Relaxed structures: amorphous SiO2/HfO2 with an oxide layer of 50% Li and 50% Tm

Each slab has the added oxide between SiO2 below and HfO2 above. Learned potentials melted, quenched and relaxed it. DFT then relaxed only its middle, for up to 12 steps.

A slab (Hf24Li4O104Si24Tm4), relaxed in r2SCAN:
160
Lattice="10.5 0 0 0 10.5 0 0 0 28" pbc="T T F"
O 2.867 2.865 5.231
O 5.545 3.432 5.198
O 0.218 3.483 5.193
O 0.972 0.906 5.33
O 7.656 1.917 5.267
O 0.403 8.743 5.387
O 8.999 10.304 5.386
O 10.279 6.094 5.504
O 8.203 4.44 5.602
Si 1.363 2.436 5.72
Si 7.058 3.302 5.815
O 2.228 7.192 5.916
Si 0.024 10.211 5.908
Si 9.795 4.607 5.954
Si 7.805 0.562 6.131
Si 4.264 2.882 6.077
Si 0.621 7.326 6.127
O 6.435 10.212 6.127
O 4.045 9.175 6.377
O 4.459 1.349 6.606
Si 3.308 7.849 6.925
Si 5.028 10.358 6.91
O 4.31 6.599 7.215
O 1.403 2.57 7.342
O 4.238 3.925 7.335
O 6.815 3.069 7.386
O 0.079 10.281 7.545
O 10.083 4.404 7.565
O 8.265 0.832 7.677
O 2.075 5.135 7.747
O 0.199 7.421 7.711
Si 3.682 5.298 7.968
Si 1.043 3.939 8.141
O 2.537 8.238 8.314
O 5.268 10.115 8.489
Si 9.358 0.05 8.598
O 5.81 5.216 8.688
Si 6.385 3.66 8.841
Si 1.159 7.781 9.008
O 8.939 9.095 9.105
O 7.614 6.988 9.487
O 3.576 5.284 9.636
O 5.406 2.668 9.656
O 0.843 3.589 9.666
O 9.646 1.015 9.891
O 7.473 4.254 9.975
Si 6.736 5.746 9.962
O 1.305 6.508 10.035
Si 5.414 9.644 9.981
O 0.932 8.995 10.059
O 4.63 8.271 10.285
Si 8.104 8.336 10.256
O 2.932 2.29 10.54
O 6.901 9.402 10.521
O 4.893 0.425 10.808
Si 2.53 5.753 10.78
Si 4.515 2.031 10.856
Si 1.608 3.101 10.983
O 5.918 6.193 11.304
Si 9.904 1.108 11.488
Si 4.797 7.364 11.643
O 8.767 7.962 11.637
Si 1.374 9.38 11.584
O 2.006 4.503 11.718
O 0.491 2.289 11.839
O 3.36 6.634 11.848
O 2.752 10.075 11.868
O 0.073 10.267 12.065
O 8.576 1.245 12.417
O 4.779 2.259 12.413
O 1.204 8.175 12.661
O 5.068 8.298 12.909
Tm 4.556 0.025 13.017
Tm 9.609 8.094 13.528
Li 4.806 3.592 13.709
Si 8.057 0.541 13.813
O 6.622 10.366 13.754
Li 6.507 8.299 14.22
Hf 2.281 8.23 14.461
O 9.146 9.995 14.504
Li 10.328 2.204 14.637
O 3.254 10.073 14.624
O 3.121 3.692 14.849
O 9.811 3.967 14.812
O 0.587 7.097 14.768
O 8.271 1.628 15.009
O 3.307 6.731 15.038
O 8.175 7.36 14.992
Tm 1.254 5.046 15.104
O 6.099 3.691 15.249
Hf 8.016 3.592 15.727
O 0.221 1.445 16.39
Hf 4.178 3.646 16.438
O 2.178 8.656 16.509
Hf 9.116 0.283 16.61
O 5.066 1.691 16.716
Hf 9.028 6.986 16.707
Tm 3.623 10.491 16.656
O 5.067 5.536 16.848
O 10.496 5.607 16.76
O 4.896 8.732 16.808
O 9.906 8.895 16.866
O 2.561 5.117 17.069
O 7.923 5.113 17.087
Hf 3.643 7.017 17.067
O 8.086 2.336 17.383
O 2.745 2.503 17.587
O 7.38 10.362 17.64
O 7.493 7.397 18.018
Hf 6.385 1.734 18.198
Hf 0.976 1.838 18.203
Hf 1.002 8.886 18.244
O 2.233 0.067 18.346
Hf 6.394 5.536 18.289
Hf 6.189 8.884 18.325
Hf 1.067 5.499 18.385
O 2.299 7.223 18.566
O 10.191 0.181 18.721
O 5.514 3.607 18.683
O 5.061 0.156 18.848
O 0.204 3.634 18.816
O 5.065 7.112 18.843
O 10.278 7.133 18.819
Li 3.536 1.425 18.878
O 1.093 1.876 20.455
O 6.342 1.875 20.453
O 1.095 5.377 20.456
O 6.345 5.377 20.455
O 1.094 8.876 20.454
O 6.344 8.875 20.455
O 3.815 1.874 20.649
O 9.066 1.873 20.648
O 3.815 5.372 20.65
O 9.066 5.373 20.65
O 3.816 8.871 20.65
O 9.065 8.873 20.65
Hf 4.929 0.123 20.938
Hf 10.179 0.123 20.937
Hf 4.929 3.622 20.938
Hf 10.181 3.622 20.938
Hf 4.93 7.123 20.939
Hf 10.18 7.124 20.939
Hf 2.344 1.871 22.038
Hf 7.593 1.871 22.038
Hf 2.344 5.371 22.041
Hf 7.594 5.371 22.04
Hf 2.344 8.87 22.04
Hf 7.594 8.871 22.039
O 1.048 0.125 22.412
O 6.297 0.127 22.411
O 1.047 3.625 22.413
O 6.298 3.625 22.41
O 1.047 7.127 22.414
O 6.297 7.125 22.414
O 3.489 0.121 22.461
O 8.739 0.121 22.461
O 3.49 3.621 22.464
O 8.74 3.621 22.463
O 3.488 7.119 22.463
O 8.738 7.121 22.462

A slab (Hf24Li4O104Si24Tm4), relaxed in r2SCAN:
160
Lattice="10.5 0 0 0 10.5 0 0 0 28" pbc="T T F"
O 1.528 5.65 5.117
O 10.086 7.745 5.217
O 2.357 2.89 5.319
O 7.409 8.107 5.305
O 4.692 8.739 5.258
O 2.846 0.21 5.366
O 0.362 1.265 5.393
O 3.949 4.829 5.742
O 2.122 8.178 5.737
Si 0.961 7.053 5.799
O 8.904 10.155 5.786
Si 1.901 1.433 5.88
Si 2.369 4.428 5.872
Si 8.849 8.543 5.938
O 8.444 2.309 6.018
O 6.804 4.389 6.031
Si 3.306 9.261 5.965
Si 5.981 8.136 6.068
Si 9.491 1.085 6.238
Si 5.364 5.053 6.512
O 5.612 6.641 6.552
Si 8.04 3.655 6.841
O 9.398 4.539 7.093
O 1.598 4.3 7.328
O 0.579 6.617 7.316
O 6.166 9.104 7.376
O 1.927 1.31 7.513
O 8.875 8.168 7.512
O 3.611 9.394 7.564
O 9.86 1.13 7.825
Si 0.256 5.11 7.831
O 5.057 4.369 7.943
O 7.438 3.297 8.319
Si 4.966 9.235 8.455
Si 0.757 1.27 8.63
Si 6.059 3.761 9.077
Si 8.807 8.154 9.126
O 0.168 4.949 9.45
O 5.294 10.486 9.412
O 4.535 8.064 9.508
O 8.861 9.759 9.502
O 1.048 10.455 9.529
O 0.797 2.497 9.627
O 7.598 7.404 9.739
O 10.266 7.697 9.73
O 5.161 2.518 9.756
O 7.456 1.322 10.212
Si 5.837 1.159 10.349
O 6.141 4.645 10.391
Si 0.849 3.87 10.475
Si 8.445 0.156 10.701
O 2.158 7.543 10.723
Li 6.871 6.242 10.802
Si 3.761 7.771 10.896
O 2.313 4.244 10.954
Si 0.946 0.151 11.111
Si 0.596 7.775 11.077
O 9.883 0.961 11.323
O 4.39 6.394 11.514
Tm 4.285 4.229 11.552
O 2.139 0.886 11.793
O 10.396 3.535 11.812
O 0.531 9.265 11.825
O 5.557 1.003 11.928
O 7.842 9.886 11.968
O 4.047 8.822 12.127
O 10.419 6.846 12.211
Si 9.775 2.22 12.536
O 8.222 2.236 12.919
Tm 3.75 0.398 13.067
O 3.852 2.771 13.276
Hf 7.261 0.534 13.437
O 6.48 5.701 13.542
Tm 4.823 7.132 13.508
O 0.233 1.722 13.741
Si 10.336 6.807 13.838
Li 1.129 3.671 13.979
O 3.794 5.267 14.024
O 0.782 5.572 14.262
O 8.838 6.591 14.407
O 5.612 10.351 14.414
O 0.412 8.198 14.508
O 8.779 10.427 14.503
Si 3.959 3.716 14.579
Hf 0.247 10.242 14.629
O 2.318 10.309 14.626
Si 7.295 6.31 14.778
O 6.442 7.737 14.95
O 3.533 7.98 15.078
O 5.296 3.358 15.404
O 2.597 3.646 15.539
Tm 2.328 6.19 15.535
Hf 5.727 9.215 16.074
O 7.198 5.652 16.288
Hf 2.687 9.294 16.394
O 0.742 10.327 16.632
O 4.218 0.13 16.698
O 7.438 9.7 16.803
O 0.893 5.205 17.037
O 4.051 5.37 16.996
Hf 5.914 3.695 17.244
O 1.741 7.692 17.295
O 4.368 8.276 17.46
Li 9.886 3.796 17.625
Hf 2.414 3.874 17.571
O 7.922 3.792 17.773
O 6.266 1.872 17.878
O 0.902 2.554 17.963
O 3.994 2.836 18.14
O 9.257 7.472 18.195
Hf 7.895 5.807 18.268
O 6.571 7.436 18.435
Hf 0.763 0.677 18.456
Hf 4.632 0.925 18.478
Hf 0.635 6.531 18.49
Hf 4.55 6.598 18.48
Hf 7.858 9.033 18.535
O 5.966 5.059 18.932
O 2.576 10.48 18.896
Li 7.742 2.232 18.972
O 2.546 5.391 19.047
O 9.518 10.3 19.021
O 9.691 5.109 19.062
O 6.102 10.109 19.107
O 0.839 1.142 20.656
O 4.34 1.141 20.658
O 7.842 1.144 20.657
O 0.842 6.391 20.655
O 4.341 6.391 20.653
O 7.84 6.393 20.655
O 0.845 3.865 20.851
O 4.343 3.864 20.852
O 7.842 3.866 20.851
O 0.847 9.116 20.853
O 4.343 9.114 20.853
O 7.843 9.116 20.852
Hf 2.593 4.979 21.139
Hf 6.093 4.98 21.139
Hf 9.593 4.98 21.138
Hf 2.595 10.23 21.143
Hf 6.093 10.23 21.142
Hf 9.595 10.229 21.14
Hf 0.843 2.393 22.24
Hf 4.343 2.394 22.242
Hf 7.843 2.394 22.24
Hf 0.844 7.643 22.239
Hf 4.343 7.642 22.24
Hf 7.842 7.644 22.239
O 2.591 1.101 22.612
O 6.093 1.101 22.612
O 9.593 1.097 22.612
O 9.592 6.348 22.61
O 2.595 6.351 22.609
O 6.091 6.35 22.609
O 2.593 3.542 22.669
O 6.094 3.542 22.666
O 9.593 3.539 22.663
O 2.594 8.791 22.671
O 6.093 8.791 22.668
O 9.594 8.788 22.663

A slab (Hf24Li4O104Si24Tm4), relaxed in r2SCAN:
160
Lattice="10.5 0 0 0 10.5 0 0 0 28" pbc="T T F"
O 2.196 9.582 5.105
O 3.457 1.497 5.244
O 4.907 9.695 5.263
O 2.229 6.995 5.389
O 3.56 4.339 5.487
O 10.252 8.343 5.62
Si 3.481 10.419 5.675
Si 1.383 8.343 5.823
O 7.583 8.795 5.875
Si 3.714 2.834 6.174
Si 2.72 5.62 6.153
Si 6.082 9.27 6.339
O 10.402 2.577 6.384
O 9.355 0.16 6.46
O 1.267 4.969 6.474
Si 9.071 9.065 6.531
O 5.261 2.635 6.694
Si 0.986 3.529 7.148
O 6.335 0.138 7.155
Si 9.438 1.567 7.24
O 5.471 8.047 7.203
O 2.467 2.821 7.271
O 3.37 10.364 7.315
O 7.912 2.169 7.393
O 3.667 6.087 7.4
O 1.453 8.596 7.429
Si 6.341 1.71 7.51
O 9.073 8.654 8.119
Si 4.519 7.212 8.212
Si 2.511 9.425 8.333
O 0.241 3.894 8.522
O 10.253 1.353 8.634
O 9.43 6.233 8.86
O 3.45 8.221 8.923
O 5.892 1.761 9.102
O 5.391 6.408 9.289
Si 9.208 7.744 9.417
O 1.79 10.342 9.422
Si 10.388 5.082 9.507
Si 0.826 1.132 9.841
O 1.344 5.55 9.998
O 7.91 7.974 10.32
O 1.668 2.378 10.384
Li 2.225 7.144 10.434
O 10.49 8.057 10.4
Si 5.77 1.019 10.534
O 6.569 10.122 10.539
O 9.482 4.449 10.697
O 4.24 0.57 10.943
Si 5.56 6.142 10.91
O 10.379 0.527 11.066
Tm 2.357 4.215 11.297
O 7.005 5.436 11.266
O 4.257 5.306 11.389
Si 6.902 8.735 11.352
O 5.655 7.672 11.507
O 6.21 2.061 11.733
Si 8.522 5.149 11.812
Si 0.097 7.511 11.959
O 1.535 6.903 12.199
O 9.323 6.542 12.257
O 2.079 0.164 12.415
Si 3.656 0.35 12.435
Si 0.488 10.487 12.435
O 7.461 9.113 12.793
O 0.092 8.932 12.858
O 8.498 4.137 13.046
O 4.232 9.525 13.188
O 4.135 1.683 13.284
Si 5.744 2.12 13.315
O 1.77 4.099 13.325
Li 8.691 1.651 13.616
O 10.422 0.661 13.782
Li 2.038 6.456 13.823
O 6.736 1.159 14.146
O 5.608 3.578 14.062
Si 3.893 9.049 14.723
Tm 7.171 9.569 14.784
Hf 0.381 3.801 14.899
Tm 3.506 3.929 14.932
Tm 7.578 4.253 14.948
O 2.656 7.993 14.889
O 9.034 8.228 14.982
O 9.134 2.681 15.106
Hf 10.414 9.624 15.176
O 1.957 2.485 15.307
O 5.302 8.417 15.275
O 9.563 5.375 15.389
O 1.769 5.353 15.492
O 3.501 10.447 15.458
O 8.906 0.112 15.862
O 7.081 5.982 16.247
Hf 8.947 6.875 16.503
O 4.096 5.651 16.59
Hf 2.676 1.213 16.667
Hf 2.268 6.861 16.694
O 1.003 0.025 16.819
O 3.962 2.916 16.881
O 7.397 3.362 16.933
O 0.4 7.955 16.851
Hf 8.831 1.908 17.046
O 0.148 3.177 16.978
O 7.332 8.383 17.028
Hf 5.598 7.197 17.115
O 3.765 8.143 17.429
O 7.003 0.822 17.546
Li 5.457 1.816 17.753
O 3.798 0.31 18.175
O 9.174 5.62 18.191
O 1.938 5.683 18.3
Hf 3.912 4.326 18.383
O 9.37 0.367 18.473
Hf 0.374 4.341 18.528
Hf 7.365 4.542 18.514
Hf 0.293 9.436 18.467
Hf 7.566 9.751 18.501
O 5.719 5.816 18.609
Si 3.833 9.292 18.724
O 9.162 8.362 18.949
O 5.491 8.753 18.926
O 9.035 3.138 18.991
O 2.174 3.194 18.961
O 5.596 3.259 19
O 2.205 8.799 19.039
O 3.872 4.349 20.613
O 0.373 4.351 20.612
O 7.374 4.351 20.612
O 0.373 9.599 20.594
O 3.869 9.598 20.594
O 7.372 9.598 20.596
O 0.374 1.828 20.803
O 3.877 1.825 20.802
O 7.376 1.827 20.804
O 0.373 7.072 20.795
O 3.874 7.073 20.797
O 7.374 7.072 20.796
Hf 2.126 2.942 21.098
Hf 5.625 2.941 21.099
Hf 9.124 2.943 21.098
Hf 2.124 8.19 21.079
Hf 5.624 8.19 21.078
Hf 9.124 8.188 21.079
Hf 0.375 0.353 22.182
Hf 3.875 0.351 22.181
Hf 7.376 0.353 22.183
Hf 0.373 5.609 22.191
Hf 3.873 5.61 22.192
Hf 7.373 5.609 22.193
O 2.125 9.564 22.547
O 5.622 9.564 22.545
O 9.127 9.562 22.546
O 2.125 1.503 22.618
O 5.627 1.502 22.621
O 9.125 1.501 22.62
O 2.122 4.317 22.567
O 5.624 4.318 22.567
O 9.122 4.317 22.568
O 2.123 6.759 22.612
O 5.623 6.76 22.614
O 9.123 6.758 22.614

A slab (Hf24Li4O104Si24Tm4), relaxed in r2SCAN:
160
Lattice="10.5 0 0 0 10.5 0 0 0 28" pbc="T T F"
O 2.8 1.732 5.079
O 3.78 4.45 5.172
O 2.109 9.531 5.311
O 5.702 6.305 5.427
O 2.849 6.98 5.504
Si 4.111 5.93 5.823
Si 3.501 2.99 5.861
O 8.087 7.658 5.897
Si 2.239 0.499 6.009
O 0.204 7.961 6.209
Si 1.842 8.138 6.153
O 8.111 5.045 6.3
Si 7.133 6.383 6.299
O 0.777 1.049 6.436
O 4.866 2.257 6.351
O 9.102 10.183 6.415
O 8.94 2.442 6.724
Si 9.228 8.556 6.667
Si 9.775 1.052 7.024
O 2.535 3.349 7.126
O 3.264 0.193 7.291
Si 8.142 3.76 7.325
O 4.159 5.885 7.447
O 6.579 3.515 7.603
O 2.259 8.384 7.722
Si 5.511 2.351 7.825
O 6.653 6.576 7.841
O 4.837 8.443 7.855
Si 3.508 9.333 8.185
Si 5.133 6.892 8.29
O 8.918 8.432 8.257
O 6.283 1.079 8.471
O 9.939 0.973 8.643
Si 2.794 3.078 8.695
O 8.663 4.085 8.836
O 4.367 2.756 8.894
O 1.869 1.894 9.372
O 2.347 4.421 9.439
O 0.542 7.076 9.399
Si 9.568 7.648 9.568
O 3.447 9.582 9.742
O 4.672 6.6 9.823
Si 0.431 1.323 9.861
O 8.532 6.483 9.923
Si 6.308 0.718 10.082
O 6.581 4.844 10.086
Tm 2.318 6.318 10.079
Si 8.186 4.943 10.151
O 6.191 9.571 10.296
O 0.831 10.489 10.704
O 7.521 1.486 10.764
O 4.856 0.899 10.926
O 10.059 2.212 10.898
O 9.532 8.582 10.901
Si 4.618 9.74 10.88
Si 5.491 5.594 10.974
O 4.499 4.384 11.347
Li 2.818 1.462 11.536
O 8.622 4.548 11.651
Si 10.352 9.677 11.742
Si 8.803 1.622 11.771
O 4.203 8.789 12.013
O 2.692 5.976 12.185
O 5.855 6.539 12.172
O 9.182 0.147 12.298
O 2.463 3.151 12.411
Li 6.729 8.187 12.404
Si 3.324 4.49 12.461
O 0.706 9.173 12.994
O 8.475 2.454 13.075
O 2.716 0.469 13.224
Si 8.549 4.093 13.26
Tm 4.115 7.34 13.513
O 7.046 4.337 13.948
O 4.015 4.492 13.965
Si 1.911 9.787 13.991
O 5.94 8.593 14.103
O 9.708 4.574 14.176
Tm 2.992 2.289 14.311
O 2.695 8.488 14.461
Hf 5.68 4.318 15.249
O 7.967 7.144 15.164
O 5.224 6.461 15.291
Si 6.472 7.659 15.258
O 1.168 10.495 15.277
O 4.766 2.473 15.527
Li 0.116 3.893 15.574
Li 10.215 9.296 15.638
O 1.7 2.722 15.799
O 6.27 8.055 16.868
Hf 1.158 1.245 16.975
O 6.838 2.734 17.02
O 6.42 5.261 17.032
O 10.396 7.902 16.963
O 9.851 0.032 17.105
O 9.931 2.572 17.067
O 10.397 5.273 17.122
Tm 8.612 6.568 17.093
O 6.683 0.172 17.15
O 3.209 0.484 17.153
O 3.145 5.349 17.172
O 3.109 7.924 17.192
Hf 5.055 1.39 17.251
Hf 4.761 6.703 17.525
Hf 8.348 1.428 17.607
Hf 1.447 6.719 17.57
O 1.506 2.84 18.546
O 4.749 2.906 18.524
Hf 10.171 3.935 18.627
O 8.338 8.127 18.607
Hf 6.621 9.245 18.642
Hf 10.112 9.199 18.646
Hf 3.122 9.416 18.625
Hf 3.073 4.043 18.714
Hf 6.702 4.042 18.656
O 1.32 0.111 18.952
O 8.368 5.312 18.987
O 1.378 8.093 19.025
O 4.892 8.136 18.96
O 4.908 0.163 19.076
O 8.382 2.81 19.068
O 4.914 5.399 19.139
O 8.348 0.107 19.175
O 1.401 5.376 19.164
O 3.128 4.236 20.768
O 6.628 4.235 20.77
O 10.127 4.237 20.772
O 3.128 9.485 20.769
O 6.627 9.485 20.77
O 10.126 9.487 20.768
O 3.128 1.512 20.965
O 6.628 1.513 20.966
O 10.127 1.513 20.966
O 3.128 6.763 20.966
O 6.629 6.762 20.966
O 10.129 6.764 20.962
Hf 1.377 0.4 21.251
Hf 4.878 0.4 21.253
Hf 8.376 0.401 21.253
Hf 8.378 5.65 21.253
Hf 1.377 5.651 21.254
Hf 4.878 5.65 21.254
Hf 3.128 2.986 22.352
Hf 6.628 2.987 22.354
Hf 10.128 2.986 22.354
Hf 3.128 8.236 22.353
Hf 6.629 8.235 22.353
Hf 10.128 8.235 22.352
O 1.381 4.28 22.726
O 4.874 4.281 22.727
O 8.374 4.282 22.728
O 1.376 9.531 22.724
O 4.877 9.53 22.726
O 8.376 9.53 22.726
O 1.377 1.839 22.776
O 4.878 1.84 22.778
O 8.378 1.841 22.778
O 1.377 7.09 22.778
O 4.878 7.09 22.778
O 8.38 7.089 22.778

A slab (Hf24Li4O104Si24Tm4), relaxed in r2SCAN:
160
Lattice="10.5 0 0 0 10.5 0 0 0 29" pbc="T T F"
O 2.996 5.014 5.482
O 5.246 6.572 5.822
O 5.366 3.873 5.883
Si 4.455 5.193 6.185
O 0.257 4.085 6.446
O 7.318 8.254 6.417
Si 1.819 4.564 6.549
O 7.016 1.911 6.621
O 10.146 8.079 6.771
Si 5.887 7.631 6.907
O 3.101 0.407 7.003
Si 5.922 2.995 7.143
O 2.465 3.141 7.07
O 1.563 6.036 7.213
O 4.772 8.794 7.16
Si 8.675 8.676 7.255
O 8.685 10.321 7.304
O 2.119 8.527 7.589
Si 8.118 1.306 7.655
Si 0.922 7.451 7.652
Si 3.418 9.474 7.736
Si 3.167 1.871 7.751
O 9.255 2.443 7.766
O 4.248 5.209 7.842
O 4.739 2.2 7.899
Si 10.026 3.853 7.899
O 6.521 4.073 8.233
O 9.201 5.213 8.3
O 6.17 6.789 8.28
O 8.483 7.932 8.68
Si 5.619 5.339 8.753
O 7.323 1.287 9.07
O 0.644 3.569 9.053
O 0.328 7.123 9.145
O 2.486 1.594 9.206
Si 9.276 6.598 9.199
O 3.622 9.763 9.338
Si 1.703 2.8 10.057
O 5.17 5.321 10.286
Si 6.96 0.811 10.558
O 2.815 3.962 10.595
O 8.678 6.181 10.601
O 5.843 10.109 10.622
Si 4.178 9.992 10.845
Li 6.144 8.076 10.969
O 6.294 2.144 11.149
O 8.265 0.306 11.339
Si 3.982 4.847 11.322
O 1.149 2.081 11.368
O 4.081 8.481 11.48
Li 1.039 0.082 11.627
O 3.501 0.585 11.755
O 7.397 4.356 12.037
Si 8.205 5.777 12.114
O 3.574 6.122 12.18
O 10.188 9.2 12.22
Si 6.282 3.235 12.317
O 4.711 3.776 12.34
O 7.047 6.924 12.359
Si 8.897 10.012 12.654
Li 0.283 7.524 12.816
Si 3.728 7.623 12.853
Tm 2.652 2.418 12.95
O 9.483 5.81 13.053
O 7.512 9.249 13.236
O 1.72 4.053 13.649
O 6.451 2.409 13.681
O 2.402 7.933 13.69
O 5.106 7.887 13.705
Si 6.746 7.85 13.717
O 9.213 0.649 13.774
Li 7.092 0.592 14.026
O 2.037 1.039 14.49
Tm 0.043 4.653 14.626
O 7.008 4.517 15.04
O 7.333 7.215 15.021
Hf 0.171 0.883 15.216
Si 6.411 3.045 15.251
O 5.957 10.349 15.361
O 10.155 2.799 15.668
O 4.911 2.691 15.765
Tm 1.611 8.027 15.838
O 10.408 9.472 15.788
Tm 3.771 0.494 15.921
O 0.245 6.301 15.904
O 7.431 1.959 15.961
Si 6.773 0.56 16.53
Hf 7.144 5.907 16.555
O 2.594 9.639 16.823
O 5.401 6.659 17.106
O 0.137 0.978 17.328
O 2.906 7.121 17.417
O 7.992 10.478 17.43
O 3.14 1.712 17.504
O 6.3 4.159 17.517
O 8.743 4.644 17.54
O 8.368 7.375 17.568
O 5.685 0.884 17.703
O 0.844 4.406 17.68
Hf 10.111 2.867 17.82
O 3.688 4.63 17.911
O 0.552 7.98 17.895
Hf 9.971 9.657 17.893
Hf 4.845 2.837 18.011
Hf 10.233 6.14 18.002
Si 4.131 6.226 17.997
Hf 2.361 0.848 19.18
Hf 7.473 4.235 19.246
Hf 2.24 8.083 19.199
O 1.077 2.538 19.31
Hf 2.143 4.281 19.278
Hf 7.4 7.694 19.342
O 0.981 9.888 19.293
Hf 7.123 0.529 19.372
O 6.476 5.991 19.387
O 6.305 2.54 19.496
O 8.906 2.664 19.457
O 1.251 6.126 19.472
O 6.244 9.342 19.483
O 3.856 6.517 19.596
O 8.825 9.642 19.636
O 3.643 2.694 19.73
O 9.028 6.141 19.735
O 3.501 9.682 19.681
O 2.544 0.908 21.34
O 7.795 0.909 21.329
O 2.546 4.387 21.338
O 7.796 4.386 21.33
O 2.558 7.897 21.335
O 7.809 7.897 21.325
O 5.073 0.899 21.534
O 10.325 0.899 21.535
O 5.074 4.392 21.534
O 10.326 4.392 21.536
O 5.084 7.896 21.522
O 10.336 7.896 21.526
Hf 3.957 2.646 21.826
Hf 9.209 2.645 21.819
Hf 3.969 6.145 21.816
Hf 9.222 6.144 21.812
Hf 3.969 9.646 21.818
Hf 9.222 9.646 21.81
Hf 1.299 0.897 22.926
Hf 6.552 0.898 22.918
Hf 1.301 4.392 22.925
Hf 6.552 4.392 22.918
Hf 1.307 7.894 22.919
Hf 6.559 7.895 22.91
O 0.151 2.645 23.348
O 2.595 2.648 23.307
O 5.404 2.647 23.347
O 7.846 2.647 23.298
O 0.162 6.148 23.343
O 2.603 6.144 23.289
O 5.414 6.15 23.339
O 7.854 6.144 23.281
O 0.162 9.642 23.342
O 2.603 9.648 23.29
O 5.415 9.643 23.34
O 7.854 9.649 23.279

A slab (Hf24Li4O104Si24Tm4), relaxed in r2SCAN:
160
Lattice="10.5 0 0 0 10.5 0 0 0 28" pbc="T T F"
O 10.183 8.895 5.121
O 0.717 1.18 5.344
O 9.416 6.224 5.392
O 10.373 3.712 5.47
O 7.665 4.291 5.742
O 4.187 0.811 5.839
Si 0.645 10.102 5.816
O 5.076 3.48 5.884
Si 9.2 7.764 5.887
O 7.568 8.087 5.941
O 2.51 2.918 6.021
Si 9.216 4.729 6.046
O 2.205 9.547 5.972
Si 0.905 2.618 6.147
O 4.89 8.663 6.294
Si 3.995 2.358 6.413
Si 6.223 4.49 6.49
O 5.842 6.102 6.451
Si 3.746 9.859 6.512
Si 6.169 7.696 6.75
O 10.27 10.38 7.149
O 9.73 7.758 7.422
O 9.373 4.705 7.676
O 0.59 2.769 7.767
O 4.166 2.169 8.033
O 6.368 3.982 8.017
O 3.679 10.112 8.133
Si 9.988 9.17 8.163
O 6.127 0.39 8.314
O 6.428 7.874 8.373
O 8.022 2.008 8.714
Si 10.389 3.931 8.689
Si 4.596 0.791 8.795
O 0.977 9.071 8.783
O 8.571 9.499 8.84
Si 7.616 0.468 9.034
Si 7.539 3.722 9.229
O 1.181 4.673 9.286
O 7.477 5.552 9.596
Si 6.592 6.89 9.719
O 9.236 3.754 9.853
O 2.227 6.99 9.911
Si 1.714 8.515 10.112
O 4.36 0.982 10.376
O 6.546 3.293 10.517
Si 1.657 5.594 10.507
O 7.452 0.319 10.647
O 5.186 6.471 10.629
O 2.983 9.338 10.627
O 6.896 7.97 10.931
Li 4.523 4.747 11.106
O 0.274 6.031 11.291
O 0.619 8.602 11.332
O 2.596 4.805 11.55
Si 3.863 10.374 11.453
Li 9.297 4.605 11.686
Si 5.516 7.547 11.922
O 5.297 9.607 11.895
Si 6.735 10.485 12.011
Si 6.706 2.971 12.082
Si 0.215 7.349 12.253
O 6.258 1.455 12.549
O 8.17 3.277 12.608
O 3.119 0.517 12.696
O 4.098 7.505 12.75
O 5.571 3.978 12.805
O 9.181 7.394 12.754
O 7.664 9.646 13.036
O 6.537 7.243 13.242
Tm 1.765 4.177 13.51
O 10.261 4.626 13.496
Si 7.907 8.103 13.485
O 1.115 7.175 13.584
O 1.083 2.177 14.241
Tm 9.313 2.857 14.323
O 3.584 3.076 14.271
Si 5 3.869 14.339
Hf 2.786 1.133 14.54
Tm 3.141 7.583 14.588
O 7.928 1.28 14.846
O 5.059 0.607 14.885
Tm 10.028 6.236 14.996
O 8.27 7.878 15.04
O 4.788 5.278 15.131
Li 6.29 7.097 15.221
O 2.333 9.654 15.178
Si 6.423 1.43 15.306
O 6.029 3.025 15.258
O 1.573 5.221 15.394
O 8.597 4.54 15.528
O 4.877 8.346 15.595
Li 8.916 9.211 16.338
O 0.229 8.082 16.52
O 3.075 1.126 16.693
Hf 4.765 9.936 16.673
O 6.403 0.912 16.9
O 10.275 0.463 16.958
O 6.681 6.297 17.04
O 3.161 6.449 17.049
Hf 1.315 9.699 17.012
Hf 4.896 5.222 17.239
Hf 1.621 4.892 17.338
O 10.125 5.646 17.26
Hf 8.153 4.778 17.403
O 3.191 9.28 17.744
O 3.459 3.883 17.775
O 8.636 2.965 18.022
O 1.052 3.083 18.017
O 6.266 3.853 17.968
O 8.531 8.465 18.177
O 5.661 9.023 18.23
Hf 10.116 1.657 18.517
Hf 2.991 2.017 18.477
Hf 10.133 7.338 18.485
Hf 6.756 1.956 18.595
Hf 3.042 7.57 18.71
Hf 6.828 7.571 18.653
O 1.192 8.57 18.817
O 4.835 1.245 19.031
O 4.869 6.327 19.04
O 1.455 0.773 19.078
O 8.399 6.022 19.119
O 1.518 6.064 19.059
O 8.341 0.784 19.167
O 3.148 2.055 20.74
O 6.647 2.052 20.741
O 10.154 2.057 20.742
O 3.146 7.304 20.739
O 6.651 7.301 20.736
O 10.158 7.307 20.74
O 3.144 4.777 20.937
O 6.647 4.774 20.933
O 10.148 4.777 20.933
O 3.149 10.027 20.94
O 6.648 10.025 20.934
O 10.15 10.027 20.939
Hf 1.399 0.642 21.226
Hf 4.897 0.641 21.225
Hf 8.397 0.639 21.226
Hf 1.397 5.894 21.223
Hf 4.895 5.889 21.219
Hf 8.396 5.889 21.221
Hf 3.144 3.304 22.326
Hf 6.645 3.303 22.325
Hf 10.147 3.306 22.326
Hf 3.148 8.553 22.325
Hf 6.648 8.551 22.323
Hf 10.151 8.555 22.328
O 1.398 2.013 22.699
O 4.896 2.008 22.698
O 8.393 2.008 22.697
O 4.896 4.449 22.747
O 8.396 4.45 22.748
O 1.398 7.261 22.699
O 4.899 7.256 22.692
O 8.399 7.258 22.692
O 1.394 4.455 22.752
O 1.4 9.703 22.756
O 4.9 9.698 22.75
O 8.396 9.699 22.751
